Relaxed crystal structures

Li2Zn3Si (P63/mmc), relaxed in PBE:
{"group": "P6_3/mmc", "cell": {"a": 5.174, "c": 8.063}, "sites": [["Li", "4f", "1/3", "2/3", 0.064], ["Si", "2a", 0, 0, 0], ["Zn", "6h", 0.8277, 0.6554, 0.25]]}

Li2Zn3Ga (P63/mmc), relaxed in r2SCAN:
{"group": "P6_3/mmc", "cell": {"a": 5.079, "c": 8.332}, "sites": [["Li", "4f", "1/3", "2/3", 0.0595], ["Ga", "2a", 0, 0, 0], ["Zn", "6h", 0.8294, 0.6588, 0.25]]}

Mg2AgZn3 (P63/mmc), relaxed in r2SCAN:
{"group": "P6_3/mmc", "cell": {"a": 5.115, "c": 8.814}, "sites": [["Mg", "4f", "1/3", "2/3", 0.063], ["Ag", "2a", 0, 0, 0], ["Zn", "6h", 0.8301, 0.6602, 0.25]]}

Mg2AuAl3 (P63/mmc), relaxed in r2SCAN:
{"group": "P6_3/mmc", "cell": {"a": 5.387, "c": 8.452}, "sites": [["Mg", "4f", "1/3", "2/3", 0.0668], ["Au", "2a", 0, 0, 0], ["Al", "6h", 0.8282, 0.6564, 0.25]]}

LiMg2Ga3 (P63/mmc), relaxed in r2SCAN:
{"group": "P6_3/mmc", "cell": {"a": 5.389, "c": 8.441}, "sites": [["Mg", "4f", "1/3", "2/3", 0.0583], ["Li", "2a", 0, 0, 0], ["Ga", "6h", 0.8322, 0.6644, 0.25]]}

Mg2AuZn3 (P63/mmc), relaxed in r2SCAN:
{"group": "P6_3/mmc", "cell": {"a": 5.093, "c": 8.805}, "sites": [["Mg", "4f", "1/3", "2/3", 0.0617], ["Au", "2a", 0, 0, 0], ["Zn", "6h", 0.8299, 0.6598, 0.25]]}

Mg2CuAl3 (P63/mmc), relaxed in r2SCAN:
{"group": "P6_3/mmc", "cell": {"a": 5.332, "c": 8.197}, "sites": [["Mg", "4f", "1/3", "2/3", 0.0625], ["Cu", "2a", 0, 0, 0], ["Al", "6h", 0.8325, 0.665, 0.25]]}

Mg2NiZn3 (P63/mmc), relaxed in r2SCAN:
{"group": "P6_3/mmc", "cell": {"a": 5.039, "c": 8.19}, "sites": [["Mg", "4f", "1/3", "2/3", 0.0531], ["Ni", "2a", 0, 0, 0], ["Zn", "6h", 0.8339, 0.6678, 0.25]]}

Mg2HgZn3 (P63/mmc), relaxed in r2SCAN:
{"group": "P6_3/mmc", "cell": {"a": 5.212, "c": 8.881}, "sites": [["Mg", "4f", "1/3", "2/3", 0.0707], ["Hg", "2a", 0, 0, 0], ["Zn", "6h", 0.8267, 0.6534, 0.25]]}

Mg2Zn3Al (P63/mmc), relaxed in r2SCAN:
{"group": "P6_3/mmc", "cell": {"a": 5.233, "c": 8.398}, "sites": [["Mg", "4f", "1/3", "2/3", 0.0632], ["Al", "2a", 0, 0, 0], ["Zn", "6h", 0.828, 0.656, 0.25]]}
